Relaxed structures: Ag(111) on LaScO3(010) (orthorhombic perovskite structure)

The metal film is strained to fit the substrate, and the learned potential PET-MAD placed it. DFT then relaxed the substrate's upper half and the film's two nearest planes, with the rest of the film rigid.

The substrate's slab alone (24 La, 72 O and 24 Sc atoms), relaxed in r2SCAN+rVV10:
120
Lattice="5.6646 0 0 0 17.3272 0 0 0 36.5483" pbc="T T F"
Sc 2.74 2.979 5.5
Sc 2.74 8.755 5.5
Sc 2.74 14.53 5.5
O 1.393 1.767 5.837
O 1.393 7.543 5.837
O 1.393 13.319 5.837
O 1.782 4.508 5.894
O 1.782 10.283 5.894
O 1.782 16.059 5.894
O 3.546 2.675 7.278
O 3.546 8.45 7.278
O 3.546 14.226 7.278
La 2.696 0.259 7.429
La 0.179 3.242 7.424
La 2.696 6.034 7.429
La 0.179 9.017 7.424
La 2.696 11.81 7.429
La 0.179 14.793 7.424
O 4.959 5.476 7.501
O 4.959 11.252 7.501
O 4.959 17.028 7.501
O 1.191 1.709 8.992
O 1.659 4.567 9.017
O 1.191 7.485 8.992
O 1.659 10.343 9.017
O 1.191 13.261 8.992
O 1.659 16.119 9.017
Sc 5.61 0.015 9.402
Sc 5.61 5.791 9.402
Sc 5.61 11.566 9.402
Sc 2.867 2.889 9.463
Sc 2.867 8.665 9.463
Sc 2.867 14.441 9.463
O 3.99 1.208 9.883
O 4.49 4.072 9.923
O 3.99 6.984 9.883
O 4.49 9.847 9.923
O 3.99 12.759 9.883
O 4.49 15.623 9.923
O 2.289 3.058 11.447
O 2.289 8.834 11.447
O 2.289 14.61 11.447
O 0.55 0.185 11.461
La 5.61 2.636 11.471
La 2.88 5.53 11.47
O 0.55 5.961 11.461
La 5.61 8.411 11.471
La 2.88 11.305 11.47
O 0.55 11.737 11.461
La 5.61 14.187 11.471
La 2.88 17.081 11.47
O 3.99 1.18 13.063
O 4.507 4.068 13.063
O 3.99 6.956 13.063
O 4.507 9.844 13.063
O 3.99 12.732 13.063
O 4.507 15.619 13.063
Sc 0 0 13.481
Sc 2.832 2.888 13.481
Sc 0 5.776 13.481
Sc 2.832 8.664 13.481
Sc 0 11.552 13.481
Sc 2.832 14.439 13.481
O 1.153 1.713 13.89
O 1.678 4.601 13.873
O 1.153 7.489 13.89
O 1.678 10.376 13.873
O 1.153 13.264 13.89
O 1.678 16.152 13.873
La 2.777 0.25 15.483
O 3.38 2.701 15.498
La 0.045 3.132 15.486
O 5.122 5.603 15.512
La 2.777 6.025 15.483
O 3.38 8.477 15.498
La 0.045 8.907 15.486
O 5.122 11.379 15.512
La 2.777 11.801 15.483
O 3.38 14.253 15.498
La 0.045 14.683 15.486
O 5.122 17.155 15.512
O 1.657 4.589 17.029
O 1.657 10.365 17.029
O 1.657 16.141 17.029
O 1.157 1.677 17.072
O 1.157 7.453 17.072
O 1.157 13.229 17.072
Sc 0.034 5.773 17.495
Sc 0.034 11.548 17.495
Sc 0.034 17.324 17.495
Sc 2.776 2.871 17.555
Sc 2.776 8.647 17.555
Sc 2.776 14.423 17.555
O 4.49 4.096 17.941
O 4.49 9.871 17.941
O 4.49 15.647 17.941
O 4.024 1.177 17.966
O 4.024 6.953 17.966
O 4.024 12.729 17.966
La 5.526 2.628 19.528
O 2.125 3.187 19.455
La 3.012 5.421 19.533
La 5.526 8.404 19.528
O 2.125 8.962 19.455
La 3.012 11.197 19.533
La 5.526 14.18 19.528
O 2.125 14.738 19.455
La 3.012 16.972 19.533
O 0.714 0.211 19.677
O 0.714 5.987 19.677
O 0.714 11.763 19.677
O 4.227 1.119 21.12
O 4.613 4.155 21.062
O 4.227 6.895 21.12
O 4.613 9.931 21.062
O 4.227 12.671 21.12
O 4.613 15.706 21.062
Sc 5.573 5.682 21.456
Sc 5.573 11.458 21.456
Sc 5.573 17.234 21.456

The strained film alone (56 Ag atoms), relaxed in r2SCAN+rVV10:
56
Lattice="5.6646 0 0 0 17.3272 0 0 0 36.5483" pbc="T T F"
Ag 0.843 1.37 23.366
Ag 3.676 1.37 23.366
Ag 2.462 3.845 23.366
Ag 5.294 3.845 23.366
Ag 1.248 6.32 23.366
Ag 4.08 6.32 23.366
Ag 0.034 8.796 23.366
Ag 2.866 8.796 23.366
Ag 1.652 11.271 23.366
Ag 4.485 11.271 23.366
Ag 0.439 13.746 23.366
Ag 3.271 13.746 23.366
Ag 2.057 16.222 23.366
Ag 4.889 16.222 23.366
Ag 2.231 2.221 25.735
Ag 5.063 2.221 25.735
Ag 1.017 4.696 25.735
Ag 3.849 4.696 25.735
Ag 2.635 7.172 25.735
Ag 5.468 7.172 25.735
Ag 1.421 9.647 25.735
Ag 4.254 9.647 25.735
Ag 0.208 12.122 25.735
Ag 3.04 12.122 25.735
Ag 1.826 14.598 25.735
Ag 4.658 14.598 25.735
Ag 0.612 17.073 25.735
Ag 3.445 17.073 25.735
Ag 2.025 0.582 28.09
Ag 4.857 0.582 28.09
Ag 0.811 3.057 28.09
Ag 3.643 3.057 28.09
Ag 2.429 5.533 28.09
Ag 5.261 5.533 28.09
Ag 1.215 8.008 28.09
Ag 4.048 8.008 28.09
Ag 0.002 10.483 28.09
Ag 2.834 10.483 28.09
Ag 1.62 12.959 28.09
Ag 4.452 12.959 28.09
Ag 0.406 15.434 28.09
Ag 3.238 15.434 28.09
Ag 0.676 1.407 30.443
Ag 3.508 1.407 30.443
Ag 2.294 3.882 30.443
Ag 5.127 3.882 30.443
Ag 1.08 6.358 30.443
Ag 3.913 6.358 30.443
Ag 2.699 8.833 30.443
Ag 5.531 8.833 30.443
Ag 1.485 11.308 30.443
Ag 4.317 11.308 30.443
Ag 0.271 13.784 30.443
Ag 3.103 13.784 30.443
Ag 1.89 16.259 30.443
Ag 4.722 16.259 30.443
